Relaxed structures from a DFT study of these cases:
- a 2-atom Sn cluster on bare tetragonal W2N(001), of the β-Mo2N type
- a single Sn adatom on bare tetragonal W2N(001), of the β-Mo2N type
- a 3-atom Sn cluster on bare tetragonal W2N(001), of the β-Mo2N type
- a 4-atom Sn cluster on bare tetragonal W2N(001), of the β-Mo2N type
- a 5-atom Sn cluster on bare tetragonal W2N(001), of the β-Mo2N type
- a 6-atom Sn cluster on bare tetragonal W2N(001), of the β-Mo2N type

They can include metastable forms and reference structures, such as a clean host or a free molecule. Learned potentials proposed many of the starting structures, and made any amorphous part.

A slab (N32Sn6W64), relaxed in PBEsol with the first 48 atoms held:
102
Lattice="12.1025 0 0 0 12.1025 0 0 0 24.8" pbc="T T F"
W 3.026 0 2
W 9.077 0 2
W 0 3.026 2
W 6.051 3.026 2
W 3.026 6.051 2
W 9.077 6.051 2
W 0 9.077 2
W 6.051 9.077 2
N 4.538 1.513 2.143
N 10.59 1.513 2.143
N 1.513 4.538 2.143
N 7.564 4.538 2.143
N 4.538 7.564 2.143
N 10.59 7.564 2.143
N 1.513 10.59 2.143
N 7.564 10.59 2.143
W 0 0 2.286
W 6.051 0 2.286
W 3.026 3.026 2.286
W 9.077 3.026 2.286
W 0 6.051 2.286
W 6.051 6.051 2.286
W 3.026 9.077 2.286
W 9.077 9.077 2.286
W 1.513 1.513 3.96
W 7.564 1.513 3.96
W 4.538 4.538 3.96
W 10.59 4.538 3.96
W 1.513 7.564 3.96
W 7.564 7.564 3.96
W 4.538 10.59 3.96
W 10.59 10.59 3.96
N 3.026 0 4.103
N 9.077 0 4.103
N 0 3.026 4.103
N 6.051 3.026 4.103
N 3.026 6.051 4.103
N 9.077 6.051 4.103
N 0 9.077 4.103
N 6.051 9.077 4.103
W 4.538 1.513 4.246
W 10.59 1.513 4.246
W 1.513 4.538 4.246
W 7.564 4.538 4.246
W 4.538 7.564 4.246
W 10.59 7.564 4.246
W 1.513 10.59 4.246
W 7.564 10.59 4.246
W 6.057 0.001 5.938
W 0.005 0.017 5.981
N 1.511 1.504 6.06
N 7.548 1.512 6.056
W 3.007 3.017 6.138
N 4.534 4.537 6.062
N 10.59 4.532 6.072
W 0.01 6.043 6.099
W 6.054 6.064 6.137
N 1.517 7.558 6.061
N 7.566 7.567 6.065
W 3.042 9.048 6.134
W 9.086 9.069 6.104
N 4.546 10.595 6.056
N 10.598 10.606 6.072
W 9.071 3.021 6.157
W 3.061 0.021 6.293
W 9.087 0.022 6.277
W 6.077 3.049 6.319
W 0.036 3.054 6.306
W 3.028 6.045 6.315
W 9.049 6.022 6.311
W 5.993 9.036 6.292
W 12.08 9.069 6.296
N 6.065 0.004 7.971
W 10.645 1.435 8.037
W 4.562 1.454 7.978
W 1.479 4.539 8.014
W 7.547 4.576 7.975
W 4.57 7.563 8.022
W 10.64 7.561 8
W 1.448 10.586 7.964
W 7.532 10.607 7.975
N 0.055 12.1 8.035
W 1.611 1.646 8.095
W 7.706 1.555 8.102
W 10.594 4.448 8.105
W 4.536 4.536 8.051
W 7.492 7.595 8.093
W 1.48 7.65 8.095
W 4.45 10.493 8.096
W 10.464 10.518 8.119
N 0.012 6.032 8.235
N 9.059 8.976 8.221
N 3.108 3.068 8.335
N 9.044 3.105 8.332
N 6.041 6.017 8.344
N 3.012 9.031 8.296
Sn 12.096 2.967 10.05
Sn 12.087 9.1 10.037
Sn 6.088 9.196 10.083
Sn 8.77 12.016 10.155
Sn 5.52 0.104 10.431
Sn 11.541 12.079 10.813

A slab (N32Sn6W64), relaxed in PBEsol with the first 48 atoms held:
102
Lattice="12.1025 0 0 0 12.1025 0 0 0 24.8" pbc="T T F"
W 3.026 0 2
W 9.077 0 2
W 0 3.026 2
W 6.051 3.026 2
W 3.026 6.051 2
W 9.077 6.051 2
W 0 9.077 2
W 6.051 9.077 2
N 4.538 1.513 2.143
N 10.59 1.513 2.143
N 1.513 4.538 2.143
N 7.564 4.538 2.143
N 4.538 7.564 2.143
N 10.59 7.564 2.143
N 1.513 10.59 2.143
N 7.564 10.59 2.143
W 0 0 2.286
W 6.051 0 2.286
W 3.026 3.026 2.286
W 9.077 3.026 2.286
W 0 6.051 2.286
W 6.051 6.051 2.286
W 3.026 9.077 2.286
W 9.077 9.077 2.286
W 1.513 1.513 3.96
W 7.564 1.513 3.96
W 4.538 4.538 3.96
W 10.59 4.538 3.96
W 1.513 7.564 3.96
W 7.564 7.564 3.96
W 4.538 10.59 3.96
W 10.59 10.59 3.96
N 3.026 0 4.103
N 9.077 0 4.103
N 0 3.026 4.103
N 6.051 3.026 4.103
N 3.026 6.051 4.103
N 9.077 6.051 4.103
N 0 9.077 4.103
N 6.051 9.077 4.103
W 4.538 1.513 4.246
W 10.59 1.513 4.246
W 1.513 4.538 4.246
W 7.564 4.538 4.246
W 4.538 7.564 4.246
W 10.59 7.564 4.246
W 1.513 10.59 4.246
W 7.564 10.59 4.246
W 0.022 6.029 5.925
W 9.055 9.099 5.926
W 6.043 0.008 6.072
N 1.504 1.51 6.065
N 7.573 1.515 6.065
W 3.034 3.017 6.073
N 4.541 4.548 6.065
N 10.6 4.552 6.067
N 1.499 7.554 6.067
N 7.578 7.574 6.067
N 4.536 10.581 6.065
N 10.58 10.576 6.067
W 12.074 0.012 6.162
W 9.106 3.013 6.162
W 6.039 6.08 6.162
W 3.038 9.048 6.162
W 3.041 0.015 6.316
W 9.113 0.021 6.292
W 6.036 3.01 6.316
W 12.066 3.004 6.292
W 9.036 6.01 6.316
W 3.047 6.087 6.292
W 6.03 9.041 6.292
W 0.041 9.118 6.317
W 4.539 1.512 7.951
W 7.548 4.523 7.96
W 1.493 4.558 7.962
N 0.014 6.037 7.956
W 10.59 7.564 7.98
N 9.062 9.091 7.956
W 1.528 10.606 7.96
W 7.583 10.571 7.961
W 7.608 1.454 8.091
W 10.59 1.512 8.079
W 1.471 1.573 8.091
W 10.513 4.437 8.109
W 4.479 4.58 8.091
W 7.464 7.489 8.109
W 1.614 7.641 8.109
W 4.539 7.563 8.079
W 4.597 10.546 8.091
W 10.665 10.69 8.109
N 6.005 0.046 8.204
N 3.073 2.979 8.206
N 0.083 0.008 8.342
N 8.994 3.018 8.342
N 6.043 5.968 8.341
N 3.034 9.16 8.342
Sn 0.059 3.134 10.061
Sn 2.918 5.992 10.061
Sn 6.16 9.136 10.06
Sn 9.018 11.994 10.06
Sn 11.776 6.377 10.395
Sn 9.405 8.748 10.395

A slab (N32Sn6W64), relaxed in PBEsol with the first 48 atoms held:
102
Lattice="12.1025 0 0 0 12.1025 0 0 0 24.8" pbc="T T F"
W 3.026 0 2
W 9.077 0 2
W 0 3.026 2
W 6.051 3.026 2
W 3.026 6.051 2
W 9.077 6.051 2
W 0 9.077 2
W 6.051 9.077 2
N 4.538 1.513 2.143
N 10.59 1.513 2.143
N 1.513 4.538 2.143
N 7.564 4.538 2.143
N 4.538 7.564 2.143
N 10.59 7.564 2.143
N 1.513 10.59 2.143
N 7.564 10.59 2.143
W 0 0 2.286
W 6.051 0 2.286
W 3.026 3.026 2.286
W 9.077 3.026 2.286
W 0 6.051 2.286
W 6.051 6.051 2.286
W 3.026 9.077 2.286
W 9.077 9.077 2.286
W 1.513 1.513 3.96
W 7.564 1.513 3.96
W 4.538 4.538 3.96
W 10.59 4.538 3.96
W 1.513 7.564 3.96
W 7.564 7.564 3.96
W 4.538 10.59 3.96
W 10.59 10.59 3.96
N 3.026 0 4.103
N 9.077 0 4.103
N 0 3.026 4.103
N 6.051 3.026 4.103
N 3.026 6.051 4.103
N 9.077 6.051 4.103
N 0 9.077 4.103
N 6.051 9.077 4.103
W 4.538 1.513 4.246
W 10.59 1.513 4.246
W 1.513 4.538 4.246
W 7.564 4.538 4.246
W 4.538 7.564 4.246
W 10.59 7.564 4.246
W 1.513 10.59 4.246
W 7.564 10.59 4.246
W 0.006 6.045 5.947
W 9.072 9.081 5.957
N 1.513 1.51 6.067
N 7.569 1.523 6.066
W 3.04 3.011 6.096
W 9.091 3.041 6.149
N 4.541 4.538 6.067
N 10.596 4.554 6.076
N 1.497 7.558 6.076
N 7.564 7.58 6.058
W 3.01 9.062 6.149
N 4.529 10.585 6.066
N 10.574 10.59 6.058
W 6.053 12.101 6.124
W 6.057 6.051 6.153
W 0 12.097 6.153
W 3.052 0.019 6.32
W 6.032 2.999 6.32
W 12.054 2.98 6.295
W 9.017 6.004 6.294
W 3.071 6.1 6.295
W 0.047 9.137 6.295
W 6.066 9.09 6.316
W 9.064 12.087 6.316
W 10.611 7.543 7.948
W 4.553 1.498 7.97
W 10.62 1.541 8.025
W 1.487 4.565 7.971
W 7.587 4.557 8.029
N 0.01 6.042 7.985
W 4.51 7.534 8.025
N 9.079 9.074 7.982
W 1.495 10.567 8.029
W 7.597 10.557 7.989
W 7.535 1.464 8.054
W 1.457 1.582 8.1
W 10.479 4.443 8.12
W 4.469 4.594 8.1
W 7.54 7.455 8.105
W 1.608 7.675 8.12
W 4.587 10.618 8.054
W 10.699 10.614 8.105
N 3.096 2.956 8.228
N 0.035 0.026 8.318
N 8.993 2.938 8.323
N 6.025 6.015 8.318
N 3.113 9.16 8.323
N 6.062 12.092 8.365
Sn 0.032 3.046 10.072
Sn 3.005 6.019 10.073
Sn 9.08 6.098 10.137
Sn 12.056 9.074 10.137
Sn 8.929 9.224 10.433
Sn 0.041 6.01 10.809

A slab (N32Sn6W64), relaxed in PBEsol with the first 48 atoms held:
102
Lattice="12.1025 0 0 0 12.1025 0 0 0 24.8" pbc="T T F"
W 3.026 0 2
W 9.077 0 2
W 0 3.026 2
W 6.051 3.026 2
W 3.026 6.051 2
W 9.077 6.051 2
W 0 9.077 2
W 6.051 9.077 2
N 4.538 1.513 2.143
N 10.59 1.513 2.143
N 1.513 4.538 2.143
N 7.564 4.538 2.143
N 4.538 7.564 2.143
N 10.59 7.564 2.143
N 1.513 10.59 2.143
N 7.564 10.59 2.143
W 0 0 2.286
W 6.051 0 2.286
W 3.026 3.026 2.286
W 9.077 3.026 2.286
W 0 6.051 2.286
W 6.051 6.051 2.286
W 3.026 9.077 2.286
W 9.077 9.077 2.286
W 1.513 1.513 3.96
W 7.564 1.513 3.96
W 4.538 4.538 3.96
W 10.59 4.538 3.96
W 1.513 7.564 3.96
W 7.564 7.564 3.96
W 4.538 10.59 3.96
W 10.59 10.59 3.96
N 3.026 0 4.103
N 9.077 0 4.103
N 0 3.026 4.103
N 6.051 3.026 4.103
N 3.026 6.051 4.103
N 9.077 6.051 4.103
N 0 9.077 4.103
N 6.051 9.077 4.103
W 4.538 1.513 4.246
W 10.59 1.513 4.246
W 1.513 4.538 4.246
W 7.564 4.538 4.246
W 4.538 7.564 4.246
W 10.59 7.564 4.246
W 1.513 10.59 4.246
W 7.564 10.59 4.246
W -0.001 6.052 6.017
W 0 0 6.063
W 6.051 0 6.113
N 1.516 1.512 6.054
N 7.57 1.519 6.058
W 3.023 3.028 6.138
W 9.093 3.041 6.139
N 4.539 4.535 6.054
N 10.602 4.551 6.085
W 6.051 6.051 6.063
N 1.5 7.552 6.085
N 7.564 7.567 6.054
W 3.01 9.061 6.139
W 9.079 9.074 6.139
N 4.533 10.584 6.058
N 10.587 10.59 6.054
W 3.051 0.014 6.301
W 6.037 3 6.301
W 12.084 2.997 6.295
W 9.049 6.032 6.294
W 3.054 6.07 6.295
W 0.019 9.105 6.294
W 6.065 9.102 6.301
W 9.052 12.089 6.301
W 4.562 1.49 7.958
W 7.531 1.479 8.043
W 10.634 1.498 7.981
W 7.55 4.583 7.98
W 4.553 7.52 7.98
W 1.469 10.604 7.98
W 4.572 10.623 8.043
W 7.541 10.613 7.958
W 1.523 1.592 8.084
W 10.45 4.396 8.122
W 4.46 4.528 8.084
W 1.46 4.592 8.055
N 12.101 6.053 8.082
W 10.641 7.513 8.057
W 7.643 7.574 8.084
W 1.655 7.704 8.122
W 10.58 10.511 8.084
N 0 0 8.172
N 6.051 6.051 8.172
N 8.979 2.928 8.298
N 3.1 2.952 8.3
N 3.124 9.174 8.298
N 9.003 9.15 8.302
N 6.051 0 8.376
Sn 12.055 2.877 10.021
Sn 8.931 5.996 10.015
Sn 3.175 6.099 10.021
Sn 0.055 9.223 10.016
Sn 1.002 5.05 11.397
Sn 11.036 7.118 11.447

A slab (N32Sn6W64), relaxed in r2SCAN+rVV10 with the first 48 atoms held:
102
Lattice="12.1025 0 0 0 12.1025 0 0 0 24.8" pbc="T T F"
W 3.026 0 2
W 9.077 0 2
W 0 3.026 2
W 6.051 3.026 2
W 3.026 6.051 2
W 9.077 6.051 2
W 0 9.077 2
W 6.051 9.077 2
N 4.538 1.513 2.143
N 10.59 1.513 2.143
N 1.513 4.538 2.143
N 7.564 4.538 2.143
N 4.538 7.564 2.143
N 10.59 7.564 2.143
N 1.513 10.59 2.143
N 7.564 10.59 2.143
W 0 0 2.286
W 6.051 0 2.286
W 3.026 3.026 2.286
W 9.077 3.026 2.286
W 0 6.051 2.286
W 6.051 6.051 2.286
W 3.026 9.077 2.286
W 9.077 9.077 2.286
W 1.513 1.513 3.96
W 7.564 1.513 3.96
W 4.538 4.538 3.96
W 10.59 4.538 3.96
W 1.513 7.564 3.96
W 7.564 7.564 3.96
W 4.538 10.59 3.96
W 10.59 10.59 3.96
N 3.026 0 4.103
N 9.077 0 4.103
N 0 3.026 4.103
N 6.051 3.026 4.103
N 3.026 6.051 4.103
N 9.077 6.051 4.103
N 0 9.077 4.103
N 6.051 9.077 4.103
W 4.538 1.513 4.246
W 10.59 1.513 4.246
W 1.513 4.538 4.246
W 7.564 4.538 4.246
W 4.538 7.564 4.246
W 10.59 7.564 4.246
W 1.513 10.59 4.246
W 7.564 10.59 4.246
W 0.024 6.028 5.899
W 9.054 9.101 5.899
W 6.04 0.011 6.052
N 1.504 1.509 6.072
N 7.573 1.517 6.072
W 3.036 3.014 6.053
N 4.543 4.548 6.072
N 10.605 4.563 6.079
N 1.489 7.549 6.079
N 7.589 7.579 6.079
N 4.535 10.581 6.072
N 10.575 10.566 6.079
W 12.067 0.013 6.17
W 9.112 3.012 6.17
W 6.038 6.086 6.17
W 3.039 9.042 6.17
W 3.046 0.02 6.333
W 9.121 0.028 6.308
W 6.03 3.005 6.333
W 12.057 2.997 6.308
W 9.027 6.001 6.342
W 3.054 6.095 6.308
W 6.022 9.032 6.308
W 0.051 9.127 6.343
N 0.017 6.034 7.936
N 9.06 9.094 7.936
W 4.539 1.512 7.95
W 7.545 4.52 7.961
W 1.486 4.565 7.965
W 10.589 7.563 7.987
W 1.531 10.609 7.962
W 7.59 10.563 7.964
W 7.623 1.442 8.106
W 10.59 1.512 8.101
W 1.455 1.584 8.106
W 10.508 4.416 8.129
W 4.467 4.596 8.106
W 7.443 7.483 8.129
W 1.635 7.644 8.129
W 4.538 7.563 8.101
W 4.608 10.53 8.106
W 10.669 10.711 8.129
N 6.003 0.047 8.187
N 3.074 2.977 8.189
N 0.097 0.012 8.37
N 8.98 3.013 8.37
N 6.038 5.954 8.37
N 3.038 9.173 8.371
Sn 0.073 3.148 10.09
Sn 2.903 5.977 10.09
Sn 6.174 9.15 10.09
Sn 9.003 11.98 10.09
Sn 11.758 6.396 10.403
Sn 9.423 8.731 10.403

A slab (N32Sn6W64), relaxed in RPBE with the first 48 atoms held:
102
Lattice="12.1025 0 0 0 12.1025 0 0 0 24.8" pbc="T T F"
W 3.026 0 2
W 9.077 0 2
W 0 3.026 2
W 6.051 3.026 2
W 3.026 6.051 2
W 9.077 6.051 2
W 0 9.077 2
W 6.051 9.077 2
N 4.538 1.513 2.143
N 10.59 1.513 2.143
N 1.513 4.538 2.143
N 7.564 4.538 2.143
N 4.538 7.564 2.143
N 10.59 7.564 2.143
N 1.513 10.59 2.143
N 7.564 10.59 2.143
W 0 0 2.286
W 6.051 0 2.286
W 3.026 3.026 2.286
W 9.077 3.026 2.286
W 0 6.051 2.286
W 6.051 6.051 2.286
W 3.026 9.077 2.286
W 9.077 9.077 2.286
W 1.513 1.513 3.96
W 7.564 1.513 3.96
W 4.538 4.538 3.96
W 10.59 4.538 3.96
W 1.513 7.564 3.96
W 7.564 7.564 3.96
W 4.538 10.59 3.96
W 10.59 10.59 3.96
N 3.026 0 4.103
N 9.077 0 4.103
N 0 3.026 4.103
N 6.051 3.026 4.103
N 3.026 6.051 4.103
N 9.077 6.051 4.103
N 0 9.077 4.103
N 6.051 9.077 4.103
W 4.538 1.513 4.246
W 10.59 1.513 4.246
W 1.513 4.538 4.246
W 7.564 4.538 4.246
W 4.538 7.564 4.246
W 10.59 7.564 4.246
W 1.513 10.59 4.246
W 7.564 10.59 4.246
W 0.019 6.032 5.987
W 9.058 9.096 5.987
N 1.504 1.507 6.129
N 7.572 1.518 6.129
N 4.544 4.547 6.129
N 10.596 4.554 6.129
N 1.497 7.558 6.129
N 7.58 7.57 6.128
N 4.533 10.582 6.129
N 10.584 10.574 6.129
W 6.048 0.004 6.152
W 12.075 0.008 6.243
W 3.029 3.022 6.153
W 9.104 3.017 6.243
W 6.043 6.079 6.243
W 3.034 9.049 6.243
W 3.038 0.012 6.405
W 9.103 0.016 6.371
W 6.039 3.013 6.404
W 12.077 3.01 6.371
W 9.042 6.016 6.411
W 3.041 6.077 6.371
W 0.035 9.112 6.411
W 6.036 9.051 6.371
N 0.011 6.04 8.05
N 9.066 9.088 8.05
W 4.539 1.512 8.057
W 7.554 4.529 8.074
W 1.491 4.561 8.089
W 10.59 7.564 8.125
W 1.522 10.599 8.074
W 7.586 10.568 8.088
W 7.62 1.45 8.197
W 10.59 1.513 8.191
W 1.457 1.577 8.197
W 10.54 4.434 8.223
W 4.475 4.594 8.197
W 7.46 7.515 8.223
W 1.617 7.614 8.223
W 4.539 7.564 8.191
W 4.602 10.533 8.197
W 10.639 10.694 8.223
N 6.005 0.046 8.339
N 3.072 2.979 8.341
N 0.075 0.004 8.489
N 9.002 3.021 8.49
N 6.047 5.976 8.489
N 3.03 9.152 8.49
Sn 0.074 3.137 10.324
Sn 2.914 5.977 10.324
Sn 6.163 9.152 10.324
Sn 9.002 11.991 10.324
Sn 11.793 6.361 10.636
Sn 9.387 8.767 10.636

A slab (N32Sn6W64, net moment 0.3 μB), relaxed in r2SCAN+rVV10 with the first 48 atoms held:
102
Lattice="12.1025 0 0 0 12.1025 0 0 0 24.8" pbc="T T F"
W 3.026 0 2
W 9.077 0 2
W 0 3.026 2
W 6.051 3.026 2
W 3.026 6.051 2
W 9.077 6.051 2
W 0 9.077 2
W 6.051 9.077 2
N 4.538 1.513 2.143
N 10.59 1.513 2.143
N 1.513 4.538 2.143
N 7.564 4.538 2.143
N 4.538 7.564 2.143
N 10.59 7.564 2.143
N 1.513 10.59 2.143
N 7.564 10.59 2.143
W 0 0 2.286
W 6.051 0 2.286
W 3.026 3.026 2.286
W 9.077 3.026 2.286
W 0 6.051 2.286
W 6.051 6.051 2.286
W 3.026 9.077 2.286
W 9.077 9.077 2.286
W 1.513 1.513 3.96
W 7.564 1.513 3.96
W 4.538 4.538 3.96
W 10.59 4.538 3.96
W 1.513 7.564 3.96
W 7.564 7.564 3.96
W 4.538 10.59 3.96
W 10.59 10.59 3.96
N 3.026 0 4.103
N 9.077 0 4.103
N 0 3.026 4.103
N 6.051 3.026 4.103
N 3.026 6.051 4.103
N 9.077 6.051 4.103
N 0 9.077 4.103
N 6.051 9.077 4.103
W 4.538 1.513 4.246
W 10.59 1.513 4.246
W 1.513 4.538 4.246
W 7.564 4.538 4.246
W 4.538 7.564 4.246
W 10.59 7.564 4.246
W 1.513 10.59 4.246
W 7.564 10.59 4.246
W 0 0 6.02
W -0.001 6.052 5.988
W 6.052 6.052 6.02
W 6.051 0 6.114
N 1.514 1.506 6.063
N 7.573 1.522 6.063
W 9.095 3.044 6.148
N 4.545 4.537 6.063
N 10.609 4.558 6.101
N 1.494 7.545 6.101
N 7.559 7.566 6.062
W 3.007 9.059 6.147
W 9.077 9.077 6.149
N 4.529 10.581 6.063
N 10.588 10.595 6.062
W 3.025 3.027 6.153
W 3.057 0.018 6.319
W 6.033 2.994 6.319
W 12.081 2.994 6.314
W 9.046 6.029 6.314
W 3.058 6.073 6.314
W 0.022 9.108 6.314
W 6.068 9.108 6.318
W 9.046 12.085 6.318
W 4.569 1.482 7.965
W 10.651 1.488 7.978
W 7.539 4.6 7.979
W 4.564 7.503 7.979
W 1.451 10.615 7.979
W 7.534 10.62 7.964
N 0 0 8.13
W 7.529 1.478 8.054
W 1.545 1.624 8.101
W 10.415 4.359 8.142
W 4.427 4.505 8.101
W 1.442 4.609 8.074
N 6.051 6.051 8.13
N 12.101 6.053 8.063
W 10.657 7.497 8.067
W 7.672 7.595 8.1
W 1.692 7.739 8.143
W 10.558 10.482 8.1
W 4.573 10.624 8.054
N 3.102 2.949 8.344
N 8.955 2.904 8.328
N 3.147 9.199 8.328
N 8.999 9.155 8.34
N 6.051 0 8.407
Sn 12.054 2.864 10.048
Sn 8.928 6.002 10.038
Sn 3.187 6.099 10.046
Sn 0.049 9.226 10.038
Sn 1.023 5.029 11.423
Sn 11.05 7.103 11.468

A slab (N32Sn6W64), relaxed in RPBE with the first 48 atoms held:
102
Lattice="12.1025 0 0 0 12.1025 0 0 0 24.8" pbc="T T F"
W 3.026 0 2
W 9.077 0 2
W 0 3.026 2
W 6.051 3.026 2
W 3.026 6.051 2
W 9.077 6.051 2
W 0 9.077 2
W 6.051 9.077 2
N 4.538 1.513 2.143
N 10.59 1.513 2.143
N 1.513 4.538 2.143
N 7.564 4.538 2.143
N 4.538 7.564 2.143
N 10.59 7.564 2.143
N 1.513 10.59 2.143
N 7.564 10.59 2.143
W 0 0 2.286
W 6.051 0 2.286
W 3.026 3.026 2.286
W 9.077 3.026 2.286
W 0 6.051 2.286
W 6.051 6.051 2.286
W 3.026 9.077 2.286
W 9.077 9.077 2.286
W 1.513 1.513 3.96
W 7.564 1.513 3.96
W 4.538 4.538 3.96
W 10.59 4.538 3.96
W 1.513 7.564 3.96
W 7.564 7.564 3.96
W 4.538 10.59 3.96
W 10.59 10.59 3.96
N 3.026 0 4.103
N 9.077 0 4.103
N 0 3.026 4.103
N 6.051 3.026 4.103
N 3.026 6.051 4.103
N 9.077 6.051 4.103
N 0 9.077 4.103
N 6.051 9.077 4.103
W 4.538 1.513 4.246
W 10.59 1.513 4.246
W 1.513 4.538 4.246
W 7.564 4.538 4.246
W 4.538 7.564 4.246
W 10.59 7.564 4.246
W 1.513 10.59 4.246
W 7.564 10.59 4.246
W 0 0 6.145
N 1.518 1.512 6.113
N 7.571 1.52 6.12
N 4.539 4.533 6.113
N 10.602 4.551 6.146
W -0.001 6.052 6.109
W 6.051 6.051 6.145
N 1.5 7.551 6.146
N 7.563 7.569 6.113
N 4.531 10.583 6.12
N 10.585 10.591 6.113
W 6.051 0 6.181
W 3.02 3.031 6.216
W 9.093 3.043 6.223
W 3.008 9.061 6.223
W 9.082 9.072 6.215
W 3.048 0.012 6.386
W 6.039 3.004 6.386
W 12.083 2.995 6.377
W 9.046 6.031 6.377
W 3.056 6.071 6.377
W 0.02 9.108 6.377
W 6.062 9.098 6.385
W 9.055 12.092 6.385
W 4.562 1.489 8.064
W 7.528 1.478 8.146
W 10.631 1.508 8.1
W 7.559 4.582 8.1
W 4.544 7.523 8.1
W 1.47 10.595 8.1
W 4.574 10.626 8.146
W 7.54 10.614 8.063
W 1.507 1.6 8.193
W 10.465 4.415 8.233
W 4.451 4.545 8.193
W 1.47 4.581 8.181
N 12.101 6.053 8.214
W 10.63 7.523 8.183
W 7.65 7.557 8.192
W 1.637 7.689 8.233
W 10.597 10.504 8.192
N 0 0.001 8.303
N 6.051 6.052 8.303
N 8.981 2.931 8.436
N 3.101 2.95 8.436
N 3.121 9.173 8.435
N 9.001 9.153 8.432
N 6.051 0 8.545
Sn 12.061 2.871 10.235
Sn 8.922 6.005 10.232
Sn 3.18 6.093 10.235
Sn 0.047 9.231 10.232
Sn 1.03 5.02 11.782
Sn 11.004 7.149 11.828
